Relaxed structures from a DFT study of these cases:
- interstitial O in Mo3Si (Pm-3n)
- a neutral Mo vacancy in Mo3Si (Pm-3n)
- O trapped at a vacancy of Mo in Mo3Si (Pm-3n)
- a neutral Si vacancy in Mo3Si (Pm-3n)
- O trapped at a vacancy of Si in Mo3Si (Pm-3n)
- O migration by the interstitial mechanism in Mo3Si (Pm-3n)

They can include metastable forms, forms that only their symmetry keeps from distorting, and reference structures, such as a clean host or a free molecule. Many lattices were held, and may come from another functional. Learned potentials proposed many of the starting structures, and made any amorphous part.

A supercell (96 Mo, 1 O and 32 Si atoms), relaxed in r2SCAN:
129
Lattice="9.778 0 9.778 0 9.778 9.778 0 -9.778 9.778" pbc="T T T"
Mo 1.203 -0.047 2.443
Mo 2.439 -1.237 4.902
Si 4.891 -0.013 4.912
Mo 2.413 1.198 4.956
Mo -0.001 -2.446 6.112
Mo 1.224 -4.887 7.335
Si 2.445 -2.448 7.339
Mo 1.224 -0.002 7.334
Mo 3.669 -0.004 7.343
Mo 6.112 0 7.338
Si 2.445 2.449 7.342
Mo 1.224 4.891 7.33
Mo 4.891 -2.447 8.558
Mo 0.011 2.444 8.556
Mo 4.884 2.443 8.575
Mo -0.001 7.332 8.553
Mo 2.443 -6.115 9.762
Si 4.894 -4.883 9.775
Mo 2.44 -3.666 9.776
Mo 2.444 -1.226 9.779
Mo 7.331 -1.221 9.774
Si 0.002 0.002 9.775
Si 4.886 -0.002 9.781
Si 9.763 -0.006 9.774
Mo 2.444 1.218 9.778
Mo 7.326 1.22 9.775
Mo 2.443 3.661 9.778
Si 0.013 4.893 9.774
Si 4.885 4.887 9.777
Mo 2.445 6.103 9.772
Mo 4.895 -2.437 10.999
Mo 4.887 2.441 10.998
O 3.605 -7.917 12.223
Si 2.124 -7.15 12.221
Mo 6.126 -4.872 12.222
Mo 1.208 -4.827 12.222
Mo 3.685 -4.84 12.222
Si 2.451 -2.434 12.222
Si 7.339 -2.441 12.222
Mo 1.22 -0.002 12.222
Mo 3.662 -0.001 12.222
Mo 6.107 -0.003 12.222
Mo 8.548 0 12.222
Si 2.442 2.436 12.222
Si 7.307 2.442 12.222
Mo 1.221 4.876 12.222
Mo 3.667 4.879 12.221
Mo 6.105 4.881 12.222
Si 2.429 7.282 12.222
Mo 9.774 -2.452 13.445
Mo 4.895 -2.437 13.444
Mo 4.887 2.441 13.445
Mo 4.886 7.318 13.448
Mo 5.011 -7.299 13.537
Mo 9.718 2.439 13.463
Mo 2.443 -6.115 14.681
Mo 7.373 -6.095 14.682
Si 4.894 -4.882 14.668
Mo 2.44 -3.666 14.667
Mo 7.335 -3.664 14.672
Mo 2.444 -1.226 14.664
Mo 7.331 -1.221 14.668
Si 0.002 0.002 14.668
Si 4.886 -0.002 14.662
Si 9.763 -0.006 14.669
Mo 2.444 1.218 14.665
Mo 7.326 1.22 14.668
Mo 2.443 3.661 14.665
Mo 7.323 3.67 14.668
Si 0.013 4.893 14.669
Si 4.885 4.887 14.666
Si 9.772 4.891 14.662
Mo 2.445 6.103 14.671
Mo 7.331 6.11 14.668
Mo 4.908 -7.332 15.918
Mo 4.891 -2.447 15.885
Mo 0.011 2.444 15.887
Mo 4.884 2.443 15.868
Mo 9.771 2.449 15.897
Mo 4.889 7.33 15.893
Si 7.338 -7.333 17.115
Mo 3.673 -4.892 17.113
Mo 6.115 -4.89 17.113
Mo 8.561 -4.886 17.115
Si 2.444 -2.448 17.104
Si 7.333 -2.443 17.111
Mo 1.224 -0.002 17.109
Mo 3.669 -0.004 17.1
Mo 6.112 0 17.105
Mo 8.558 -0.001 17.111
Si 2.445 2.449 17.101
Si 7.338 2.445 17.106
Mo 3.673 4.886 17.108
Mo 6.115 4.888 17.108
Mo 8.561 4.892 17.105
Si 7.333 7.335 17.11
Mo 9.771 -7.329 18.324
Mo 4.889 -2.448 18.328
Mo 9.774 -2.445 18.334
Mo 4.908 2.446 18.303
Mo 2.439 -1.237 19.541
Si 4.891 -0.013 19.531
Mo 2.413 1.198 19.487
Mo 7.343 1.23 19.547
Mo 7.373 3.683 19.539
Mo 7.335 6.114 19.549
Mo 7.323 -6.108 19.553
Si 9.772 -4.887 19.558
Mo 7.331 -3.668 19.553
Mo 7.334 -1.222 19.551
Mo 5.01 2.478 20.685
Mo 9.718 -7.339 20.758
Mo 4.886 -2.46 20.773
Mo 9.77 -2.436 20.777
Mo 9.773 2.441 20.775
Mo 9.774 7.326 20.776
Mo 8.542 -4.886 22
Si 7.322 -2.445 22
Mo 3.639 -0.152 21.999
Mo 6.12 -0.024 22
Mo 8.551 0.002 22
Si 7.334 2.446 21.999
Mo 8.559 4.884 22
Mo 9.77 -2.436 23.222
Mo 9.773 2.441 23.224
Mo 7.334 -1.222 24.448
Mo 7.343 1.23 24.452
Mo 9.774 -2.445 25.665
Mo 8.558 -0.001 26.888

A supercell (96 Mo, 1 O and 32 Si atoms), relaxed in r2SCAN:
129
Lattice="9.778 0 9.778 0 9.778 9.778 0 -9.778 9.778" pbc="T T T"
Mo 1.207 -0.062 2.431
Mo 2.443 -1.236 4.893
Si 0.001 0.001 4.888
Mo 2.459 1.207 4.949
Mo 1.199 -4.872 7.289
Si 2.447 -2.446 7.331
Mo 1.223 -0.008 7.339
Mo 3.671 -0.005 7.339
Mo 6.111 -0.001 7.333
Si 2.449 2.451 7.345
Mo 1.221 4.895 7.342
Mo 0 -2.446 8.547
Mo 4.89 -2.44 8.556
Mo 0.013 2.442 8.558
Mo 4.885 2.446 8.56
Mo 2.393 -6.102 9.66
Mo 2.441 -3.676 9.749
Mo 2.45 -1.227 9.783
Mo 7.332 -1.223 9.774
Si 0.017 -0.009 9.779
Si 4.888 -0.001 9.78
Si 9.761 -0.003 9.773
Mo 2.447 1.218 9.776
Mo 7.324 1.221 9.773
Mo 2.446 3.666 9.778
Si 0 4.885 9.778
Si 4.885 4.885 9.779
Mo 2.446 6.105 9.78
Mo -0.001 -2.442 10.991
Mo 4.89 -2.437 11.012
Mo 0.006 2.441 10.998
Mo 4.888 2.447 11
O 3.175 -6.618 11.502
Mo 6.102 -4.867 12.226
Mo 1.184 -4.828 12.243
Si 2.445 -2.434 12.221
Si 7.332 -2.445 12.219
Mo 1.226 0.004 12.226
Mo 3.668 0.004 12.223
Mo 6.109 0.013 12.226
Mo 8.542 -0.004 12.221
Si 7.318 2.449 12.214
Si 2.451 2.45 12.215
Mo 1.218 4.888 12.219
Mo 3.666 4.889 12.219
Mo 6.104 4.887 12.22
Si 2.451 7.321 12.217
Mo 3.675 -4.766 12.272
Si 2.202 -7.565 12.46
Mo 9.769 -2.451 13.443
Mo 0 -2.44 13.442
Mo 0.004 2.441 13.442
Mo 4.887 2.448 13.449
Mo 4.893 7.324 13.445
Mo 4.951 -7.352 13.479
Mo 4.908 -2.399 13.465
Mo 9.71 2.458 13.461
Mo 2.429 -6.098 14.69
Mo 7.335 -6.102 14.665
Si 4.885 -4.881 14.68
Mo 7.333 -3.66 14.666
Mo 2.452 -3.65 14.676
Mo 2.448 -1.216 14.668
Mo 7.336 -1.214 14.67
Si 0 -0.001 14.667
Si 4.885 0.016 14.674
Mo 2.439 1.225 14.664
Mo 7.325 1.223 14.674
Mo 2.441 3.667 14.661
Mo 7.325 3.671 14.67
Si 4.884 4.888 14.667
Si 9.775 4.893 14.682
Mo 2.442 6.108 14.653
Mo 7.333 6.111 14.668
Si 4.893 9.762 14.669
Mo 4.895 -7.336 15.895
Mo 0.001 -2.443 15.888
Mo 4.892 -2.44 15.895
Mo 9.773 -2.441 15.882
Mo 4.884 2.449 15.892
Mo 9.774 2.444 15.902
Mo 4.893 7.332 15.888
Si 7.33 -7.333 17.107
Mo 3.667 -4.884 17.116
Mo 6.107 -4.887 17.111
Mo 8.547 -4.885 17.104
Si 2.444 -2.439 17.115
Si 7.332 -2.445 17.11
Mo 1.223 0.002 17.107
Mo 3.676 -0.001 17.108
Mo 6.119 0 17.109
Mo 8.565 -0.005 17.107
Si 2.446 2.447 17.099
Si 7.335 2.446 17.112
Mo 3.654 4.891 17.103
Mo 6.109 4.89 17.106
Mo 8.555 4.891 17.113
Si 7.333 7.333 17.111
Mo 9.769 -7.326 18.318
Mo 4.891 -2.446 18.336
Mo 4.915 2.438 18.341
Mo 9.775 7.335 18.331
Si 9.764 -4.892 19.545
Mo 2.442 -1.229 19.549
Mo 2.425 1.186 19.494
Mo 7.381 1.199 19.536
Si 4.921 4.919 19.523
Mo 7.327 -6.111 19.55
Mo 7.332 -3.671 19.552
Mo 7.339 -1.23 19.55
Si 4.898 -0.017 19.555
Mo 7.343 3.653 19.556
Mo 7.338 6.109 19.554
Mo 9.753 -7.347 20.764
Mo 4.895 -2.452 20.777
Mo 5.017 2.386 20.766
Mo 9.774 7.327 20.773
Mo 8.547 -4.884 22.002
Si 7.338 -2.449 22
Mo 3.682 -0.025 22.014
Mo 6.129 -0.009 21.991
Mo 8.562 -0.004 21.996
Si 7.349 2.444 22
Mo 8.551 4.884 21.994
Mo 7.335 -1.222 24.445
Mo 7.337 1.222 24.443
Si 9.77 4.887 24.428
Mo 9.774 2.448 25.661
Mo 8.555 0 26.887

A supercell (95 Mo, 1 O and 32 Si atoms), relaxed in r2SCAN:
128
Lattice="9.778 0 9.778 0 9.778 9.778 0 -9.778 9.778" pbc="T T T"
O 0.69 0.438 1.302
Mo 0 -2.471 3.667
Si 0.057 0.004 4.847
Mo 2.453 -1.22 4.892
Mo 2.45 1.223 4.884
Mo 0.005 -2.441 6.118
Mo 0.007 2.447 6.128
Mo 1.226 -4.891 7.337
Si 2.44 -2.446 7.333
Mo 1.224 0 7.334
Mo 3.661 -0.001 7.344
Mo 6.103 -0.001 7.329
Si 2.444 2.443 7.335
Mo 1.224 4.888 7.337
Mo 4.886 -2.445 8.554
Mo 0 2.437 8.566
Mo 4.887 2.442 8.558
Mo 0.016 7.326 8.562
Mo 2.448 -6.117 9.781
Si 0.002 -4.875 9.782
Si 4.887 -4.889 9.779
Mo 2.446 -3.671 9.78
Mo 2.449 -1.225 9.781
Mo 7.348 -1.23 9.78
Si 0 -0.002 9.787
Si 4.9 -0.003 9.793
Mo 2.45 1.216 9.782
Mo 7.341 1.22 9.763
Mo 2.447 3.658 9.784
Si 4.892 4.886 9.778
Mo 2.446 6.095 9.778
Mo 0.001 -7.304 11.017
Mo 4.901 -2.441 11
Mo 4.9 2.44 11.002
Mo 1.215 -4.874 12.223
Mo 3.665 -4.88 12.225
Mo 6.114 -4.884 12.226
Si 2.446 -2.433 12.223
Si 7.352 -2.426 12.228
Mo 1.223 0 12.223
Mo 3.696 0 12.222
Mo 6.215 -0.003 12.223
Si 2.448 2.432 12.223
Si 7.353 2.429 12.225
Mo 1.221 4.869 12.229
Mo 3.66 4.89 12.223
Mo 6.107 4.885 12.224
Si 2.396 7.384 12.213
Si 2.458 -7.314 12.263
Mo 8.726 0.01 12.274
Mo 4.902 -2.436 13.442
Mo 4.902 2.441 13.443
Mo 4.863 7.326 13.447
Mo 4.879 -7.32 13.451
Mo 9.774 2.5 13.478
Si 4.869 -9.775 14.642
Si 0.002 -0.002 14.648
Mo 2.447 -6.096 14.68
Mo 7.333 -6.111 14.67
Si 0.002 -4.873 14.669
Si 4.892 -4.883 14.67
Mo 2.449 -3.659 14.667
Mo 7.336 -3.669 14.666
Mo 2.454 -1.214 14.665
Mo 7.364 -1.221 14.667
Si 4.919 0.002 14.652
Mo 2.453 1.222 14.666
Mo 7.365 1.227 14.665
Mo 2.446 3.663 14.672
Mo 7.331 3.675 14.671
Si 0.001 4.883 14.671
Si 4.885 4.888 14.667
Mo 2.442 6.105 14.664
Mo 7.327 6.114 14.666
Mo 4.887 -7.334 15.892
Mo 4.894 -2.437 15.888
Mo 4.89 2.44 15.888
Mo 4.884 7.335 15.889
Si 7.329 -7.335 17.108
Mo 3.668 -4.888 17.114
Mo 6.116 -4.89 17.113
Mo 8.556 -4.889 17.113
Si 2.447 -2.445 17.1
Si 7.339 -2.447 17.11
Mo 1.222 -0.006 17.106
Mo 3.672 0.007 17.108
Mo 6.117 0.001 17.112
Mo 8.557 -0.001 17.106
Si 2.444 2.434 17.123
Si 7.336 2.444 17.112
Mo 3.666 4.887 17.111
Mo 6.113 4.889 17.108
Mo 8.554 4.888 17.108
Si 7.335 7.332 17.112
Mo 9.774 -7.319 18.332
Mo 4.893 -2.442 18.334
Mo 9.776 -2.441 18.337
Mo 4.888 2.443 18.331
Si 9.689 9.707 19.397
Mo 2.499 -1.257 19.521
Mo 7.346 -6.109 19.56
Mo 7.331 -3.666 19.56
Mo 7.322 -1.221 19.556
Si 4.872 0.005 19.575
Mo 2.461 1.215 19.585
Mo 7.323 1.217 19.558
Mo 7.332 3.663 19.558
Si 9.776 4.868 19.552
Mo 7.327 6.098 19.553
Mo 4.873 -2.457 20.781
Mo 9.771 -2.439 20.781
Mo 9.773 2.439 20.785
Mo 4.878 2.456 20.778
Mo 9.74 7.231 20.796
Mo 8.543 -4.862 22.007
Si 7.308 -2.424 21.997
Mo 3.5 0.007 21.996
Mo 6.003 0 21.995
Mo 8.524 -0.002 22
Si 7.312 2.423 22
Mo 8.55 4.856 22.006
Mo 9.771 -2.436 23.221
Mo 9.776 2.432 23.225
Mo 7.313 -1.222 24.433
Mo 7.318 1.222 24.434
Mo 9.776 -2.439 25.667
Mo 9.773 2.439 25.667
Mo 8.536 -0.001 26.831

A supercell (95 Mo, 1 O and 32 Si atoms), relaxed in r2SCAN:
128
Lattice="9.778 0 9.778 0 9.778 9.778 0 -9.778 9.778" pbc="T T T"
Si 0.05 0 0.06
O 1.808 0 3.413
Mo 2.459 -1.24 4.933
Mo 2.459 1.24 4.933
Mo 1.224 -4.885 7.33
Si 2.446 -2.454 7.338
Mo 1.225 0 7.346
Mo 3.67 0 7.335
Mo 6.114 0 7.332
Si 2.446 2.454 7.338
Mo 1.224 4.885 7.33
Mo 0.005 -7.335 8.559
Mo 4.898 -2.44 8.555
Mo 4.898 2.44 8.555
Mo 0.005 7.335 8.559
Mo 2.445 -6.097 9.761
Si 0.004 -4.884 9.777
Mo 2.451 -3.66 9.776
Mo 2.455 -1.218 9.774
Mo 7.366 -1.223 9.779
Si 4.923 0 9.797
Mo 2.455 1.218 9.774
Mo 7.366 1.223 9.779
Mo 2.451 3.66 9.776
Si 0.004 4.885 9.777
Mo 2.445 6.098 9.761
Mo 0.005 -7.315 11.017
Mo 4.905 -2.437 11.001
Mo 4.905 2.437 11.001
Mo 0.005 7.316 11.017
Si 2.428 -7.268 12.171
Mo 1.215 -4.854 12.218
Mo 3.67 -4.879 12.216
Mo 6.112 -4.885 12.222
Si 2.451 -2.429 12.221
Si 7.348 -2.421 12.223
Mo 1.237 0 12.223
Mo 3.704 0 12.218
Mo 6.239 0 12.229
Si 2.452 2.429 12.221
Si 7.348 2.421 12.223
Mo 1.215 4.854 12.218
Mo 3.67 4.879 12.216
Mo 6.112 4.885 12.222
Si 2.428 7.268 12.17
Mo 8.757 0 12.252
Mo 4.878 -7.328 13.438
Mo 4.898 -2.44 13.442
Mo 4.898 2.44 13.442
Mo 4.878 7.329 13.438
Mo 9.746 -2.485 13.451
Mo 9.746 2.485 13.451
Mo 2.434 -6.1 14.655
Mo 7.334 -6.111 14.666
Si 0 -4.875 14.667
Si 4.886 -4.891 14.662
Mo 2.445 -3.66 14.664
Mo 7.332 -3.674 14.669
Mo 2.449 -1.219 14.665
Mo 7.318 -1.231 14.681
Si -0.001 0 14.665
Si 4.896 0 14.651
Si 9.673 0 14.732
Mo 2.449 1.219 14.665
Mo 7.318 1.232 14.681
Mo 2.445 3.661 14.664
Mo 7.332 3.674 14.669
Si 0 4.875 14.667
Si 4.886 4.891 14.662
Mo 2.434 6.1 14.655
Mo 7.334 6.112 14.666
Mo 4.883 -7.335 15.888
Mo 0 -2.44 15.891
Mo 4.886 -2.445 15.887
Mo 9.773 -2.444 15.895
Mo 0 2.44 15.891
Mo 4.886 2.446 15.887
Mo 9.773 2.445 15.895
Mo 4.883 7.335 15.888
Si 7.336 -7.335 17.115
Mo 3.667 -4.889 17.104
Mo 6.113 -4.892 17.11
Mo 8.554 -4.89 17.113
Si 2.439 -2.444 17.107
Si 7.33 -2.447 17.116
Mo 1.225 0 17.115
Mo 3.663 0 17.1
Mo 6.11 0 17.117
Mo 8.547 0 17.132
Si 2.439 2.444 17.107
Si 7.329 2.448 17.116
Mo 3.667 4.889 17.104
Mo 6.113 4.893 17.11
Mo 8.554 4.89 17.113
Si 7.336 7.335 17.115
Mo 4.886 -2.448 18.328
Mo 9.776 -2.438 18.336
Mo 4.887 2.449 18.328
Mo 9.776 2.439 18.336
Mo 2.457 -1.223 19.545
Mo 2.458 1.223 19.546
Mo 7.339 -6.107 19.558
Si 4.894 -4.893 19.552
Mo 7.335 -3.667 19.558
Mo 7.326 -1.221 19.562
Si 4.886 0 19.563
Si 9.776 0 19.575
Mo 7.326 1.222 19.562
Mo 7.335 3.668 19.558
Si 4.894 4.893 19.552
Mo 7.339 6.107 19.558
Mo 4.877 -2.437 20.77
Mo 9.776 -2.432 20.78
Mo 4.877 2.438 20.771
Mo 9.776 2.433 20.78
Mo 3.487 0.001 21.934
Mo 8.553 -4.871 21.998
Si 7.319 -2.43 22.004
Mo 6.054 0 21.988
Mo 8.529 0 22.007
Si 7.319 2.431 22.003
Mo 8.553 4.871 21.999
Mo 9.773 -2.432 23.223
Mo 9.773 2.432 23.223
Si 4.883 0 24.404
Mo 7.326 -1.221 24.45
Mo 7.326 1.222 24.45
Mo 8.557 0 26.901

A supercell (96 Mo, 1 O and 31 Si atoms), relaxed in r2SCAN:
128
Lattice="9.778 0 9.778 0 9.778 9.778 0 -9.778 9.778" pbc="T T T"
Mo 1.167 0 2.332
Mo 2.437 -1.223 4.871
Si 0.014 0 4.855
Si 4.88 0 4.885
Mo 2.437 1.222 4.871
Mo 0 -2.441 6.11
Mo 0 2.44 6.109
Mo 1.229 -4.877 7.333
Si 2.443 -2.438 7.327
Mo 1.223 0 7.332
Mo 3.666 0 7.334
Mo 6.119 0 7.326
Si 2.442 2.437 7.327
Mo 1.228 4.877 7.333
Mo 4.888 -2.438 8.556
Mo 4.888 2.438 8.556
Mo 2.465 -6.075 9.777
Si 4.893 -4.88 9.78
Mo 2.437 -3.643 9.78
Mo 2.444 -1.218 9.78
Mo 7.357 -1.211 9.784
Si 4.919 0 9.778
Mo 2.444 1.218 9.78
Mo 7.357 1.211 9.784
Mo 2.437 3.643 9.78
Si 4.893 4.88 9.78
Mo 2.464 6.076 9.777
Mo 4.886 -2.44 11.003
Mo 4.886 2.439 11.003
Si 2.445 -7.322 12.231
Mo 1.228 -4.878 12.224
Mo 3.665 -4.881 12.223
Mo 6.113 -4.888 12.223
Si 2.44 -2.438 12.233
Si 7.323 -2.446 12.225
Mo 1.214 0 12.232
Mo 3.656 0 12.227
Mo 6.095 0 12.235
Mo 8.523 0 12.235
Si 2.44 2.438 12.233
Si 7.322 2.445 12.225
Mo 1.227 4.877 12.224
Mo 3.665 4.88 12.223
Mo 6.112 4.887 12.223
Si 2.445 7.322 12.231
Mo 4.887 -7.331 13.444
Mo 4.882 -2.443 13.449
Mo 9.772 -2.449 13.436
Mo 4.882 2.442 13.449
Mo 9.771 2.449 13.436
Mo 4.887 7.331 13.444
Mo 2.441 -6.107 14.666
Mo 7.332 -6.111 14.669
Si 4.887 -4.889 14.668
Si 9.776 -4.888 14.668
Mo 2.439 -3.666 14.673
Mo 7.33 -3.666 14.668
Mo 2.435 -1.22 14.686
Mo 7.33 -1.223 14.67
Si 4.882 0 14.681
Mo 2.435 1.219 14.686
Mo 7.33 1.222 14.67
Mo 2.439 3.665 14.673
Mo 7.33 3.665 14.668
Si 4.887 4.888 14.668
Si 9.776 4.887 14.668
Mo 2.441 6.106 14.665
Mo 7.332 6.11 14.669
Mo 4.884 -7.334 15.888
Mo 4.884 -2.446 15.892
Mo 4.884 2.445 15.892
Mo 4.884 7.333 15.888
Si 7.326 -7.335 17.114
Mo 3.666 -4.897 17.114
Mo 6.113 -4.891 17.112
Mo 8.555 -4.888 17.11
Si 2.444 -2.451 17.123
Si 7.339 -2.444 17.109
Mo 1.203 0 17.131
Mo 3.652 0 17.116
Mo 6.107 0 17.122
Mo 8.554 0 17.103
Si 7.339 2.444 17.109
Si 2.444 2.45 17.123
Mo 3.666 4.896 17.114
Mo 6.113 4.891 17.112
Mo 8.555 4.887 17.11
Si 7.327 7.335 17.114
Mo 9.763 -7.31 18.338
Mo 4.911 -2.456 18.331
Mo 9.774 -2.437 18.334
Mo 9.774 2.436 18.334
Mo 4.912 2.456 18.331
Mo 9.763 7.31 18.338
Mo 7.327 -6.119 19.557
Si 9.774 -4.888 19.552
Mo 7.34 -3.675 19.558
Mo 2.492 -1.304 19.572
Mo 7.328 -1.223 19.558
Si 4.855 0 19.558
Si 9.769 0 19.559
Mo 7.328 1.223 19.558
Mo 2.495 1.306 19.572
Mo 7.34 3.674 19.558
Si 9.775 4.887 19.552
Mo 7.327 6.118 19.557
O 0.974 0.004 19.815
Mo 9.757 -7.288 20.779
Mo 4.902 -2.456 20.778
Mo 9.774 -2.439 20.785
Mo 9.774 2.439 20.785
Mo 4.903 2.456 20.778
Mo 9.756 7.287 20.779
Mo 8.555 -4.891 22.005
Si 7.337 -2.445 22.006
Mo 3.656 0 22.011
Mo 6.102 0 21.997
Mo 8.55 0 22.008
Si 7.337 2.444 22.006
Mo 8.555 4.891 22.005
Mo 9.775 -2.441 23.232
Mo 9.775 2.44 23.232
Mo 7.327 -1.222 24.446
Mo 7.327 1.221 24.446
Si 9.768 0 24.478
Mo 9.77 -2.455 25.682
Mo 9.77 2.454 25.682
Mo 8.559 0 26.923

A supercell (96 Mo, 1 O and 31 Si atoms), relaxed in r2SCAN:
128
Lattice="9.778 0 9.778 0 9.778 9.778 0 -9.778 9.778" pbc="T T T"
O 0.31 -0.46 0.825
Mo 1.306 -0.006 2.536
Mo 0.007 2.442 3.654
Mo 2.453 -1.216 4.907
Si 4.894 0 4.898
Mo 2.461 1.238 4.922
Mo 0 -2.438 6.107
Mo 0.002 2.436 6.107
Mo 1.223 -4.885 7.329
Si 2.443 -2.445 7.34
Mo 1.223 0.001 7.326
Mo 3.672 0.002 7.346
Mo 6.12 0.001 7.326
Si 2.443 2.45 7.346
Mo 1.224 4.886 7.33
Mo 0.003 -7.356 8.569
Mo 4.888 -2.445 8.558
Mo 4.887 2.449 8.558
Mo 2.452 -6.102 9.776
Mo 2.438 -3.665 9.778
Mo 2.444 -1.219 9.777
Mo 7.298 -1.225 9.75
Si 0 -0.001 9.774
Si 4.9 0.009 9.778
Mo 2.44 1.226 9.779
Mo 7.343 1.214 9.762
Mo 2.442 3.676 9.78
Si 4.883 4.895 9.778
Mo 2.441 6.128 9.778
Mo 4.883 -2.444 11.001
Mo 4.886 2.447 11.002
Mo 8.551 -0.021 12.147
Si 2.447 -7.33 12.232
Mo 1.222 -4.886 12.223
Mo 3.662 -4.884 12.221
Mo 6.104 -4.888 12.223
Si 7.331 -2.453 12.219
Si 2.44 -2.441 12.22
Mo 1.229 0.001 12.224
Mo 3.666 0.001 12.218
Mo 6.121 -0.001 12.222
Si 2.442 2.446 12.223
Si 7.339 2.431 12.218
Mo 1.218 4.892 12.223
Mo 3.67 4.885 12.221
Mo 6.114 4.888 12.22
Si 2.466 7.308 12.249
Mo 4.894 -7.329 13.45
Mo 9.775 -2.468 13.437
Mo 4.886 -2.44 13.442
Mo 4.89 2.44 13.443
Mo 4.896 7.333 13.448
Mo 0 2.438 13.452
Si 9.767 -0.003 14.633
Mo 2.445 -6.104 14.669
Mo 7.332 -6.11 14.669
Si 4.887 -4.884 14.669
Si 9.777 -4.89 14.665
Mo 2.441 -3.663 14.665
Mo 7.331 -3.67 14.667
Mo 2.445 -1.221 14.667
Mo 7.334 -1.222 14.658
Si 4.89 0 14.668
Mo 2.445 1.22 14.67
Mo 7.336 1.22 14.66
Mo 2.445 3.668 14.664
Mo 7.334 3.665 14.66
Si 4.889 4.886 14.665
Si 9.775 4.881 14.663
Mo 2.445 6.11 14.675
Mo 7.337 6.108 14.662
Mo 4.892 -7.328 15.893
Mo 4.885 -2.442 15.887
Mo 4.887 2.441 15.889
Mo 4.889 7.332 15.891
Si 7.335 -7.332 17.11
Mo 3.662 -4.883 17.113
Mo 6.11 -4.886 17.112
Mo 8.552 -4.885 17.109
Si 2.438 -2.438 17.117
Si 7.328 -2.443 17.108
Mo 1.208 0.004 17.119
Mo 3.654 -0.006 17.112
Mo 6.106 -0.001 17.112
Mo 8.554 0.001 17.107
Si 2.443 2.446 17.108
Si 7.331 2.442 17.108
Mo 3.663 4.889 17.112
Mo 6.111 4.886 17.108
Mo 8.551 4.881 17.112
Si 7.327 7.328 17.1
Mo 4.875 -2.438 18.332
Mo 9.774 -2.441 18.331
Mo 4.886 2.44 18.337
Mo 9.772 2.448 18.335
Mo 9.758 7.292 18.293
Si 9.775 -4.896 19.543
Mo 7.328 -6.119 19.552
Mo 7.328 -3.67 19.553
Mo 2.371 -1.196 19.576
Mo 7.33 -1.223 19.552
Si 4.846 -0.008 19.556
Mo 7.329 1.219 19.551
Mo 2.449 1.254 19.553
Mo 7.33 3.664 19.557
Si 4.89 4.888 19.554
Si 9.776 4.897 19.568
Mo 7.329 6.109 19.557
Mo 9.764 7.335 20.747
Mo 9.773 -7.293 20.769
Mo 4.878 -2.44 20.777
Mo 9.774 -2.444 20.773
Mo 4.892 2.445 20.785
Mo 9.775 2.438 20.782
Mo 8.555 -4.889 21.995
Si 7.332 -2.447 21.997
Mo 3.698 0.007 22.036
Mo 6.132 0.001 21.99
Mo 8.561 -0.001 22.001
Si 7.334 2.441 22.002
Mo 8.543 4.875 22.008
Mo 9.777 -2.439 23.217
Mo 7.335 -1.224 24.442
Mo 7.335 1.221 24.448
Si 9.777 0.002 24.469
Mo 9.774 -2.453 25.653
Mo 9.777 2.45 25.682
Mo 8.563 -0.005 26.915
